Relaxed structures from a DFT study of one Cu atom on free-standing pristine monolayer h-BN, at 6% biaxial tension

They can include metastable forms and reference structures, such as a clean host or a free molecule. Learned potentials proposed many of the starting structures, and made any amorphous part.

A slab (B36CuN36, net moment 1 μB), relaxed in r2SCAN+rVV10:
73
Lattice="15.8962 0 0 -7.9481 13.7665 0 0 0 14" pbc="T T F"
N 1.333 0.763 5.977
N 3.977 0.762 5.979
N 6.624 0.762 5.98
N 9.271 0.762 5.979
N 11.915 0.763 5.976
N 14.572 0.762 5.981
B 0.026 1.541 5.994
B 2.658 1.529 5.98
B 5.301 1.528 5.98
B 7.947 1.528 5.98
B 10.59 1.529 5.98
B 13.223 1.541 5.995
N 0.005 3.062 5.976
N 2.653 3.058 5.98
N 5.3 3.057 5.98
N 7.948 3.057 5.98
N 10.595 3.058 5.979
N 13.243 3.062 5.976
B -1.324 3.826 5.98
B 1.331 3.826 5.98
B 3.977 3.822 5.981
B 6.624 3.822 5.98
B 9.271 3.822 5.98
B 11.917 3.827 5.98
N -1.324 5.351 5.978
N 1.327 5.353 5.979
N 3.976 5.351 5.98
N 6.624 5.351 5.98
N 9.272 5.351 5.979
N 11.921 5.353 5.979
B -2.65 6.117 5.98
B 0.002 6.117 5.98
B 2.652 6.117 5.98
B 5.3 6.115 5.981
B 7.948 6.115 5.98
B 10.596 6.117 5.98
N -2.649 7.645 5.979
N 0.001 7.645 5.98
N 2.65 7.645 5.98
N 5.299 7.644 5.98
N 7.949 7.644 5.98
N 10.598 7.645 5.98
B -3.974 8.41 5.98
B -1.324 8.41 5.98
B 1.326 8.41 5.98
B 3.975 8.408 5.98
B 6.624 8.407 5.981
B 9.274 8.408 5.98
N -3.974 9.939 5.98
N -1.324 9.94 5.98
N 1.325 9.939 5.98
N 3.974 9.937 5.979
N 6.624 9.936 5.98
N 9.274 9.937 5.979
B -5.298 10.703 5.98
B -2.649 10.704 5.98
B 0 10.704 5.98
B 2.649 10.703 5.98
B 5.297 10.697 5.98
B 7.951 10.697 5.98
N -5.298 12.234 5.979
N -2.649 12.234 5.98
N 0 12.234 5.98
N 2.65 12.234 5.979
N 5.297 12.227 5.976
N 7.952 12.227 5.977
B -6.619 12.996 5.98
B -3.972 12.999 5.98
B -1.324 12.999 5.98
B 1.324 12.999 5.98
B 3.97 12.996 5.98
B 6.624 12.97 5.994
Cu 14.567 0.768 8.024

A slab (B36CuN36, net moment 1 μB), relaxed in r2SCAN+rVV10:
73
Lattice="15.8962 0 0 -7.9481 13.7665 0 0 0 14" pbc="T T F"
N 1.326 0.737 0.001
N 3.973 0.744 0.003
N 6.622 0.744 0.004
N 9.271 0.744 0.004
N 11.92 0.744 0.003
N 14.567 0.737 0.001
B -0.001 1.48 0.019
B 2.652 1.507 0.004
B 5.299 1.509 0.004
B 7.947 1.509 0.004
B 10.594 1.509 0.004
B 13.241 1.506 0.004
N -0.001 3.039 0.005
N 2.655 3.04 0
N 5.3 3.039 0.003
N 7.947 3.039 0.004
N 10.593 3.039 0.003
N 13.238 3.04 0.001
B -1.351 3.818 0.018
B 1.348 3.818 0.018
B 3.98 3.806 0.004
B 6.624 3.804 0.004
B 9.27 3.804 0.004
B 11.913 3.806 0.004
N -1.331 5.339 0.001
N 1.328 5.339 0.001
N 3.976 5.335 0.004
N 6.623 5.334 0.004
N 9.271 5.334 0.004
N 11.918 5.335 0.004
B -2.657 6.103 0.004
B -0.001 6.103 0.004
B 2.654 6.103 0.004
B 5.3 6.099 0.005
B 7.947 6.099 0.005
B 10.594 6.099 0.005
N -2.653 7.629 0.003
N -0.001 7.628 0.003
N 2.65 7.629 0.003
N 5.298 7.628 0.004
N 7.947 7.627 0.004
N 10.595 7.628 0.004
B -3.977 8.393 0.004
B -1.327 8.394 0.004
B 1.324 8.393 0.004
B 3.975 8.393 0.004
B 6.623 8.392 0.005
B 9.271 8.392 0.005
N -3.976 9.922 0.004
N -1.326 9.922 0.004
N 1.324 9.922 0.004
N 3.973 9.922 0.004
N 6.622 9.921 0.004
N 9.271 9.921 0.004
B -5.3 10.685 0.004
B -2.651 10.686 0.004
B -0.001 10.687 0.004
B 2.648 10.686 0.004
B 5.297 10.685 0.004
B 7.947 10.684 0.005
N -5.299 12.214 0.003
N -2.651 12.216 0.004
N -0.001 12.216 0.004
N 2.648 12.216 0.004
N 5.297 12.214 0.003
N 7.947 12.213 0.004
B -6.623 12.973 0.004
B -3.975 12.979 0.004
B -1.326 12.981 0.004
B 1.323 12.981 0.004
B 3.972 12.979 0.004
B 6.62 12.973 0.004
Cu 0.002 3.024 2.048

A slab (B36CuN36, net moment 1 μB), relaxed in r2SCAN+rVV10:
73
Lattice="15.8962 0 0 -7.9481 13.7665 0 0 0 14" pbc="T T F"
N 1.315 0.77 5.981
N 3.971 0.771 5.976
N 6.616 0.771 5.979
N 9.263 0.77 5.98
N 11.909 0.771 5.979
N 14.554 0.771 5.976
B -0.035 1.549 5.995
B 2.664 1.549 5.994
B 5.296 1.537 5.98
B 7.94 1.536 5.98
B 10.585 1.536 5.98
B 13.229 1.537 5.98
N -0.015 3.071 5.976
N 2.644 3.07 5.976
N 5.292 3.066 5.98
N 7.939 3.065 5.98
N 10.586 3.065 5.98
N 13.234 3.066 5.98
B -1.341 3.835 5.98
B 1.314 3.834 5.98
B 3.97 3.835 5.98
B 6.616 3.831 5.981
B 9.263 3.83 5.981
B 11.91 3.831 5.981
N -1.337 5.361 5.979
N 1.315 5.359 5.979
N 3.966 5.361 5.979
N 6.614 5.359 5.98
N 9.263 5.359 5.98
N 11.911 5.359 5.98
B -2.661 6.125 5.98
B -0.011 6.125 5.98
B 2.64 6.125 5.98
B 5.29 6.125 5.98
B 7.939 6.123 5.98
B 10.587 6.123 5.981
N -2.66 7.653 5.98
N -0.01 7.653 5.98
N 2.639 7.653 5.98
N 5.289 7.653 5.98
N 7.938 7.652 5.98
N 10.587 7.652 5.98
B -3.984 8.416 5.98
B -1.335 8.418 5.98
B 1.315 8.418 5.98
B 3.964 8.418 5.98
B 6.613 8.416 5.98
B 9.263 8.415 5.981
N -3.983 9.945 5.979
N -1.335 9.948 5.98
N 1.315 9.948 5.98
N 3.964 9.948 5.98
N 6.613 9.945 5.979
N 9.263 9.944 5.98
B -5.307 10.705 5.98
B -2.659 10.711 5.98
B -0.01 10.712 5.98
B 2.639 10.712 5.98
B 5.288 10.711 5.98
B 7.936 10.705 5.98
N -5.306 12.235 5.976
N -2.659 12.242 5.979
N -0.01 12.242 5.98
N 2.639 12.242 5.98
N 5.288 12.242 5.979
N 7.935 12.235 5.976
B -6.634 12.978 5.994
B -3.98 13.005 5.98
B -1.333 13.007 5.98
B 1.315 13.007 5.98
B 3.962 13.007 5.98
B 6.609 13.005 5.98
Cu 1.296 0.78 8.024
